Relaxed surfaces of Sn7Nb12O44 (P-1)

Miller indices refer to the conventional cell with roughly a = 14.4 Å, b = 9.7 Å, c = 5.7 Å, alpha = 89.9°, beta = 98.2°, gamma = 80.4°. A slab's termination, or an adsorbate's site, needn't be the most stable one. Unless it was free, the lattice is the bulk crystal's, which may come from another functional.

A (010) slab (24 Nb, 88 O and 14 Sn atoms), relaxed in r2SCAN:
126
Lattice="5.6512 0 0 2.0211 14.2369 0 0 0 36.0788" pbc="T T F"
O 3.792 12.005 6.915
O 1.746 4.689 7.555
Nb 3.472 11.477 8.49
O 3.651 9.588 8.586
O 7.272 11.723 8.829
O 2.381 7.041 8.92
Nb 1.81 5.115 9.199
O 4.794 12.262 9.787
O 1.899 3.212 9.879
O 5.779 5.342 10.019
Nb 2.949 8.425 9.954
O 1.179 0.498 10.18
Sn 6.534 11.324 10.615
O 4.952 2.924 10.753
O 3.197 5.29 10.792
O 4.42 7.896 10.79
O 2.635 10.378 11.02
Nb 0.984 2.182 11.067
Sn 4.701 13.837 11.1
O 1.448 8.068 11.228
Nb 4.716 4.73 11.527
O 6.508 13.051 11.618
O 5.381 10.184 11.753
O 2.758 1.341 12.057
Nb 5.686 8.082 12.395
O 3.628 12.753 12.359
O 1.057 3.783 12.476
O 5.619 1.134 12.744
O 5.327 6.291 12.673
Sn 3.699 10.741 12.821
O 3.827 3.785 13.093
O 3.804 8.77 13.338
Sn 1.976 13.424 13.366
Sn 3.94 1.833 13.669
O 2.414 6.221 13.698
O 1.993 11.379 13.768
O 6.617 8.78 13.948
Nb 1.94 4.361 14.036
O 5.912 14.04 14.258
O 4.905 11.248 14.399
O 2.212 2.384 14.655
Nb 2.807 7.733 14.74
O 3.128 13.891 14.977
O 6.19 4.587 15.162
O 5.024 2.264 15.389
Nb 6.602 10.411 15.353
O 4.283 7.249 15.64
Sn 4.828 12.967 15.615
O 3.349 4.542 15.655
O 2.637 9.584 15.885
Sn 1.113 1.397 16.067
O 1.453 7.201 16.098
O 6.56 12.023 16.191
Nb 4.778 3.967 16.522
O 5.475 9.432 16.605
O 2.79 0.433 16.846
O 3.89 11.842 16.99
Nb 5.636 7.358 17.195
O 1.109 3.036 17.316
O 5.564 0.558 17.493
O 5.26 5.546 17.551
Nb 3.692 10.167 17.675
O 3.867 2.866 17.902
O 3.84 8.068 18.177
Nb 4.015 0.768 18.404
O 2.447 5.389 18.528
O 2.144 10.376 18.586
O 6.599 7.899 18.763
Nb 2.071 3.577 18.884
O 5.839 13.329 19.089
O 4.918 10.502 19.233
O 2.233 1.503 19.474
Nb 2.929 6.968 19.557
O 3.168 13.149 19.888
O 0.603 3.734 19.98
Sn 6.594 9.538 20.011
O 5.071 1.351 20.194
O 3.424 3.686 20.439
O 4.359 6.393 20.424
Sn 4.901 12.205 20.464
Nb 1.105 0.524 20.725
O 2.684 8.671 20.69
O 1.518 6.348 20.917
O 6.601 11.281 21.102
Nb 4.9 3.202 21.339
O 5.496 8.55 21.424
O 4.824 13.923 21.68
O 3.816 11.132 21.821
Nb 5.767 6.574 22.043
O 1.09 2.155 22.131
O 2.084 13.793 22.311
O 5.293 4.714 22.381
Sn 3.768 9.102 22.41
O 3.904 2.165 22.741
Sn 2.101 11.748 22.712
O 3.88 7.149 22.986
Sn 4.008 0.194 23.258
O 2.088 9.8 23.335
O 2.381 4.643 23.406
O 6.65 7.152 23.603
Nb 2.022 2.853 23.684
O 6.101 12.419 23.719
O 4.949 9.593 24.022
O 2.327 0.751 24.326
O 3.221 12.121 24.461
Nb 2.992 6.205 24.551
O 0.608 2.867 24.851
Nb 6.724 8.752 25.012
Sn 5.028 11.335 24.979
O 5.073 0.557 25.059
O 3.288 3.039 25.289
O 4.51 5.645 25.287
O 2.756 8.011 25.326
Sn 3.194 13.848 25.463
O 6.529 10.437 25.899
Nb 4.758 2.51 26.125
O 1.929 5.593 26.06
O 5.808 7.722 26.2
O 4.935 12.909 26.291
Nb 5.897 5.82 26.88
O 5.327 3.894 27.159
O 2.457 13.449 27.25
O 4.057 1.347 27.493
Nb 6.257 13.694 27.589
O 5.961 6.246 28.524
O 5.936 13.167 29.164

A (010) slab (24 Nb, 88 O and 14 Sn atoms), relaxed in r2SCAN:
126
Lattice="5.6512 0 0 2.0211 14.2369 0 0 0 35.0772" pbc="T T F"
O 5.404 2.452 7.382
O 3.117 4.146 7.686
O 2.412 6.96 8.405
Nb 4.083 2.517 8.466
O 1.551 9.756 8.632
O 3.652 0.75 8.813
Nb 2.212 5.118 8.983
O 5.124 12.088 9.127
Nb 2.606 8.487 9.533
O 1.074 0.419 9.748
O 2.106 3.121 9.66
O 6.1 5.238 9.714
Sn 6.628 11.175 9.987
O 5.018 2.895 10.18
Sn 4.918 13.745 10.222
O 4.323 8.198 10.275
O 3.418 5.347 10.372
Nb 1.09 1.951 10.7
O 2.701 10.364 10.692
O 1.439 7.871 10.85
O 6.647 12.944 11.089
Nb 5.006 4.748 11.278
O 5.534 10.2 11.393
O 2.756 1.199 11.584
O 3.788 12.827 11.757
Nb 5.543 8.221 11.884
O 0.994 3.839 12.059
O 5.632 1.184 12.26
O 5.228 6.356 12.25
Sn 3.808 10.858 12.298
O 3.871 3.741 12.551
Sn 2.072 13.413 12.75
O 3.8 8.837 12.898
Sn 3.909 1.772 13.19
O 2.427 6.212 13.212
O 6.591 8.785 13.45
O 2.129 11.425 13.37
Nb 1.99 4.382 13.647
O 6.047 14.034 13.797
O 4.979 11.284 13.914
O 2.213 2.391 14.166
Nb 2.797 7.765 14.228
O 3.198 13.922 14.403
O 6.232 4.63 14.715
Nb 6.658 10.465 14.832
O 5.033 2.302 14.869
O 4.261 7.256 15.143
Sn 4.875 12.999 15.101
O 3.39 4.546 15.153
O 2.645 9.564 15.414
Sn 1.077 1.37 15.563
O 1.452 7.196 15.597
O 6.567 12.019 15.757
Nb 4.801 3.96 16.087
O 5.488 9.434 16.107
O 2.767 0.441 16.355
O 3.898 11.865 16.462
Nb 5.641 7.398 16.67
O 1.091 3.026 16.816
O 5.512 0.542 16.971
O 5.255 5.567 17.053
Nb 3.725 10.195 17.146
O 3.873 2.87 17.402
O 3.835 8.065 17.675
Nb 3.983 0.74 17.931
O 2.452 5.368 18.024
O 2.195 10.392 18.107
O 6.617 7.909 18.262
Nb 2.066 3.537 18.407
O 5.831 13.306 18.616
O 4.941 10.494 18.722
O 2.22 1.501 18.97
Nb 2.907 6.974 18.99
O 3.161 13.153 19.32
O 0.605 3.739 19.48
Sn 6.63 9.565 19.514
O 5.063 1.37 19.663
O 3.447 3.678 19.935
O 4.317 6.389 19.924
Sn 4.853 12.172 19.976
Nb 1.049 0.47 20.245
O 2.674 8.633 20.208
O 1.475 6.305 20.362
O 6.531 11.249 20.675
Nb 4.91 3.17 20.849
O 5.495 8.544 20.911
O 4.75 13.888 21.163
O 3.681 11.137 21.28
Nb 5.718 6.553 21.43
O 1.116 2.149 21.628
O 7.599 13.747 21.707
O 5.281 4.723 21.865
Sn 3.799 9.163 21.887
O 3.908 2.098 22.179
Sn 2.006 11.758 22.327
O 3.837 7.194 22.526
Sn 3.9 0.077 22.78
O 2.48 4.579 22.827
O 2.076 9.751 22.818
O 1.063 7.095 23.018
Nb 2.165 2.714 23.193
O 5.941 12.344 23.32
O 4.952 9.735 23.493
O 2.173 0.735 23.685
Nb 2.702 6.187 23.799
O 3.081 12.228 23.988
O 0.618 3.063 24.227
O 5.006 0.571 24.385
Nb 6.618 8.984 24.377
O 4.289 5.587 24.705
O 3.384 2.736 24.802
O 2.69 8.04 24.897
Sn 4.81 11.426 24.855
Sn 3.101 13.996 25.09
O 6.633 10.516 25.329
O 1.608 5.697 25.363
O 5.601 7.814 25.417
Nb 5.101 2.447 25.544
O 4.604 13.084 25.95
Nb 5.496 5.817 26.094
O 4.055 10.185 26.264
O 0.505 1.179 26.445
Nb 3.625 8.418 26.612
O 5.296 3.975 26.672
O 4.591 6.789 27.392
O 2.303 8.483 27.696

A (100) slab (12 Nb, 44 O and 7 Sn atoms), relaxed in r2SCAN with the first 24 atoms held:
63
Lattice="5.6512 0 0 0.0176 9.7164 0 0 0 27.8282" pbc="T T F"
O 4.512 3.34 11.606
O 1.685 3.968 11.604
O 4.549 8.029 11.657
O 1.88 8.781 11.714
O 2.908 1.537 12.662
O 0.096 5.78 12.682
O 2.961 6.346 12.72
O 0.157 0.936 12.873
Nb 1.69 0.035 13.239
Nb 4.646 7.44 13.368
Sn 4.591 2.458 13.464
Sn 1.764 4.859 13.468
O 0.644 8.148 14.141
O 0.643 3.302 14.245
O 3.463 3.997 14.238
O 3.488 8.851 14.151
O 1.817 0.91 15.237
O 4.634 6.358 15.226
O 4.597 1.514 15.306
O 1.791 5.795 15.299
Nb 3.634 0.028 16.093
Nb 0.897 2.39 16.1
Nb 3.724 4.882 16.092
Nb 0.831 7.26 16.131
O 5.125 6.034 7.22
O 2.268 5.82 7.307
O 2.365 0.99 7.622
O 5.138 1.467 7.622
Sn 0.938 7.017 8.126
Sn 3.81 4.988 8.205
O 5.396 8.627 8.254
Nb 3.848 0.044 8.445
Nb 0.98 2.189 8.394
O 2.73 3.397 8.901
O 2.675 8.207 8.94
O 5.566 3.873 8.968
O 3.878 0.861 10.051
O 1.128 1.59 10.082
O 3.995 5.778 10.068
O 1.137 6.364 10.054
Sn 2.863 2.491 10.795
Sn 0.01 4.844 10.82
Sn 2.814 7.259 10.817
O 2.308 3.401 16.519
O 5.138 3.879 16.522
O 2.27 8.282 16.482
O 5.1 8.713 16.458
O 3.257 0.691 17.837
O 0.435 1.698 17.83
O 3.265 5.58 17.826
O 0.44 6.574 17.852
Nb 3.16 0.127 19.646
Nb 0.333 2.293 19.621
O 4.633 3.583 19.579
O 1.806 3.71 19.574
Nb 3.162 4.98 19.615
O 4.662 8.441 19.632
O 1.834 8.562 19.618
Nb 0.348 7.143 19.665
O 4.812 1.103 20.422
O 1.988 1.346 20.411
O 4.821 5.941 20.424
O 1.998 6.187 20.426

A (11-1) slab (36 Nb, 132 O and 21 Sn atoms), relaxed in r2SCAN:
189
Lattice="11.2492 0 0 3.9189 14.1601 0 0 0 32.6624" pbc="T T F"
O 12.41 9.134 6.985
O 3.716 2.774 8.313
O 12.967 11.379 8.546
Nb 12.277 9.612 8.597
O 10.413 10.658 8.685
O 9.267 13.918 8.857
O 2.931 9.248 9.45
O 11.906 7.744 9.5
Nb 9.732 12.137 9.48
O 1.984 4.774 9.626
O 7.991 9.241 9.681
O 13.729 14.138 9.655
O 4.622 5.218 9.757
Nb 3.54 3.442 9.86
Sn 13.186 12.346 10.245
O 11.176 13.007 10.246
Sn 6.208 0.874 10.289
O 5.619 2.799 10.426
Nb 12.632 6.314 10.44
O 5.319 8.01 10.516
O 3.859 11.614 10.528
Nb 4.209 9.56 10.673
O 10.734 2.818 10.8
O 2.887 1.977 10.871
O 8.61 11.714 10.92
O 7.921 1.767 10.958
O 2.935 6.975 11.121
Nb 4.833 6.278 11.209
O 6.032 10.629 11.214
O 12.308 10.655 11.162
Sn 9.976 1.056 11.272
Nb 7.857 9.719 11.308
O 6.663 5.538 11.533
Sn 7.167 3.567 11.568
O 0.613 0.2 11.736
Sn 5.2 12.433 11.779
O 5.438 0.108 11.923
O 11.624 5.627 11.909
O 9.797 9.562 11.857
O 3.898 4.575 12.15
O 8.873 4.62 12.126
O 13.112 13.329 12.16
O 7.503 8.075 12.275
O 3.583 9.521 12.387
O 6.855 13.406 12.382
Sn 10.798 3.802 12.507
Sn 2.164 1.23 12.595
Nb 11.399 9.953 12.629
O 12.14 8.217 12.847
Nb 8.15 6.401 12.866
Nb 8.747 12.82 12.93
O 1.438 3.152 13.006
O 10.652 12.037 13.041
O 9.893 2.027 13.161
O 4.798 6.894 13.183
O 9.797 6.951 13.321
O 6.558 3.328 13.411
O 7.924 10.992 13.434
O 4.386 11.946 13.501
O 3.711 2.128 13.603
Nb 3.219 3.875 13.755
O 13.007 10.966 13.826
Nb 12.2 12.971 13.838
Nb 11.781 6.637 13.929
O 7.703 0.505 14.085
O 2.29 5.83 14.099
O 10.873 4.827 14.323
Nb 3.445 10.171 14.25
O 5.514 9.777 14.435
O 1.449 0.63 14.508
O 7.4 5.861 14.467
O 10.715 9.869 14.579
O 8.706 13.534 14.568
O 13.883 13.699 14.829
O 4.647 4.765 14.863
Nb 4.136 6.786 14.881
O 3.111 8.469 14.914
Sn 9.29 1.498 15.011
Nb 7.117 10.282 15.064
Nb 6.538 3.895 15.192
Sn 4.543 13.024 15.232
O 8.487 3.404 15.371
O 7.905 8.564 15.367
O 6.439 12.232 15.515
O 11.586 7.302 15.574
O 2.332 3.419 15.684
O 11.448 12.392 15.799
O 5.838 2.418 15.934
O 10.86 2.416 15.943
O 5.578 7.262 15.893
O 3.705 11.229 15.883
Sn 10.153 4.326 16.193
O 8.85 11.267 16.168
Sn 1.495 1.652 16.331
Nb 10.641 10.498 16.263
Nb 7.517 6.965 16.399
O 9.308 6.196 16.494
Sn 8.005 13.137 16.469
O 3.38 0.887 16.719
O 8.401 0.885 16.728
O 3.204 6.234 16.78
O 12.58 10.201 16.77
O 6.71 5.071 16.864
O 4.577 14.045 16.979
O 11.719 5.231 17.147
O 6.572 10.161 17.089
O 10.253 8.899 17.295
O 9.671 14.059 17.292
Sn 2.366 4.439 17.43
Nb 11.62 13.568 17.47
Nb 11.041 7.181 17.599
Sn 4.949 1.805 17.651
O 3.798 8.994 17.748
O 4.275 3.764 17.833
Nb 14.022 10.677 17.781
O 13.511 12.698 17.8
O 9.452 3.929 18.094
O 7.443 7.594 18.083
O 1.541 2.673 18.154
O 12.644 7.686 18.227
O 10.758 11.602 18.195
O 7.285 12.636 18.339
Nb 3.464 7.292 18.412
O 6.536 2.798 18.578
O 4.619 11.633 18.563
Nb 6.377 10.826 18.733
Nb 5.958 4.492 18.825
O 5.151 6.497 18.837
Nb 14.939 13.588 18.907
O 10.529 1.175 19.06
O 2.523 5.517 19.162
O 10.234 6.471 19.228
O 8.361 10.512 19.342
O 11.6 14.135 19.252
O 4.346 1.276 19.501
O 13.36 10.569 19.479
O 7.507 5.427 19.622
O 1.552 0.151 19.656
Nb 9.411 4.643 19.733
O 6.018 9.246 19.815
Nb 10.008 11.062 19.796
Nb 6.759 7.51 20.033
Sn 0.826 2.073 20.068
Sn 7.36 13.661 20.156
O 11.303 4.058 20.281
O 3.326 7.942 20.275
O 10.655 9.388 20.388
O 5.046 4.134 20.503
O 9.285 12.843 20.537
O 14.26 12.888 20.513
O 8.801 3.195 20.74
O 8.361 7.901 20.805
O 6.534 11.836 20.753
O 2.377 3.104 20.926
Sn 1.709 5.03 20.884
O 11.495 11.925 21.13
Sn 10.992 13.896 21.094
Sn 4.263 2.247 21.39
O 12.126 6.834 21.449
Nb 10.301 7.745 21.354
O 5.85 6.808 21.5
O 3.974 10.489 21.541
Nb 13.325 11.185 21.453
O 6.318 1.536 21.705
O 9.548 5.749 21.742
O 11.352 1.326 21.791
O 3.505 0.485 21.862
Nb 2.7 7.903 21.989
O 3.05 5.849 22.135
O 12.839 9.453 22.147
O 8.62 0.504 22.237
Nb 5.526 11.149 22.222
Sn 8.032 2.429 22.374
O 6.982 4.456 22.416
Sn 4.972 5.117 22.418
Nb 14.618 14.021 22.802
O 13.536 12.245 22.905
O 4.429 3.325 23.008
O 10.167 8.222 22.981
O 4.925 12.689 23.037
Nb 8.426 5.326 23.182
O 3.978 8.215 23.212
O 6.252 9.719 23.162
O 8.891 3.545 23.805
O 7.745 6.805 23.978
O 5.191 6.084 24.116
Nb 5.881 7.851 24.066
O 10.524 0.529 24.349
O 5.748 8.329 25.678

A (110) slab (24 Nb, 88 O and 14 Sn atoms), relaxed in r2SCAN:
126
Lattice="5.6512 0 0 2.0387 15.8141 0 0 0 31.7362" pbc="T T F"
O 2.994 14.571 6.969
O 3.014 7.653 7.362
O 2.312 4.03 7.506
O 4.159 11.011 7.818
O 0.704 1.394 8.049
Nb 2.868 5.856 7.956
O 5.438 8.108 8.411
Nb 3.329 15.411 8.406
O 3.107 0.848 8.48
O 4.53 5.592 8.533
Nb 3.757 9.242 8.491
Nb 1.953 2.626 8.826
O 2.133 9.762 9.152
O 4.739 14.173 9.209
O 1.618 6.021 9.296
Sn 4.726 12.177 9.414
O 0.65 3.391 9.822
Nb 5.617 6.875 9.805
O 1.931 14.815 9.785
O 3.453 3.341 9.997
O 4.841 10.191 9.976
Sn 3.819 0.108 10.247
O 3.735 7.779 10.21
O 6.531 12.126 10.415
O 2.041 1.034 10.655
Sn 6.657 10.084 10.814
O 6.605 8.02 10.956
O 5.077 5.451 11.12
O 3.583 12.389 11.071
O 4.969 1.47 11.22
Nb 4.794 3.6 11.212
Sn 1.948 13.549 11.509
O 2.691 9.783 11.884
O 5.924 14.645 11.887
Nb 2.903 7.703 11.979
O 2.403 5.854 12.05
Sn 0.998 1.155 12.367
O 0.99 3.233 12.417
O 5.545 10.193 12.546
O 3.107 14.903 12.525
Sn 3.782 11.226 12.822
O 3.799 3.438 12.926
O 4.374 7.855 12.985
O 2.061 12.322 13.206
Nb 2.003 4.57 13.393
O 1.548 8.067 13.498
O 2.688 0.894 13.602
O 4.943 12.602 13.749
Sn 4.8 14.642 13.652
O 5.45 1.328 14.006
O 6.193 5.395 14.114
Nb 5.759 8.927 14.126
O 3.375 5.623 14.51
O 3.813 10.073 14.521
Nb 3.932 2.076 14.663
O 6.549 14.307 14.709
O 6.657 10.399 15.015
Nb 6.691 12.531 15.035
O 2.172 3.304 15.079
Nb 4.838 5.811 15.538
O 5.234 7.665 15.49
O 3.915 14.616 15.489
O 5.027 3.596 15.708
O 2.663 12.218 16.028
O 3.775 1.198 16.247
O 2.456 8.149 16.246
Nb 2.852 10.003 16.198
Nb 0.999 3.283 16.701
O 1.033 5.415 16.722
O 5.517 12.51 16.657
O 1.141 1.507 17.028
Nb 3.758 13.739 17.073
O 3.877 5.741 17.215
O 4.315 10.191 17.226
Nb 1.931 6.887 17.61
O 1.497 10.419 17.622
O 2.24 14.486 17.731
O 2.747 3.212 17.988
Sn 2.89 1.172 18.085
O 5.002 14.92 18.134
O 6.142 7.747 18.239
Nb 5.687 11.244 18.344
O 5.629 3.492 18.531
O 3.316 7.959 18.751
O 3.891 12.376 18.81
Sn 3.908 4.588 18.915
O 4.583 0.911 19.211
O 2.145 5.621 19.191
O 6.7 12.581 19.319
Sn 6.692 14.659 19.37
O 5.287 9.96 19.686
O 1.766 1.169 19.85
Nb 4.787 8.111 19.757
O 4.999 6.031 19.852
Sn 5.742 2.265 20.227
Nb 2.896 12.214 20.524
O 2.721 14.344 20.516
O 2.613 10.363 20.616
O 4.107 3.425 20.665
O 1.085 7.794 20.78
Sn 1.033 5.73 20.922
O 5.649 14.78 21.081
O 1.159 3.688 21.322
O 3.955 8.035 21.526
Sn 3.871 15.706 21.489
O 4.237 12.473 21.739
O 2.849 5.623 21.76
Nb 2.073 8.939 21.931
O 7.04 12.423 21.914
O 5.759 0.999 21.951
Sn 2.964 3.637 22.322
O 6.072 9.793 22.44
O 2.951 1.641 22.527
O 5.557 6.052 22.585
Nb 5.737 13.188 22.91
Nb 3.933 6.572 23.246
O 3.16 10.222 23.203
Nb 4.361 0.403 23.33
O 2.252 7.706 23.325
O 4.583 14.966 23.256
O 6.986 14.42 23.687
Nb 4.822 9.959 23.78
O 3.531 4.803 23.918
O 5.378 11.784 24.23
O 4.676 8.161 24.374
O 4.695 1.243 24.768
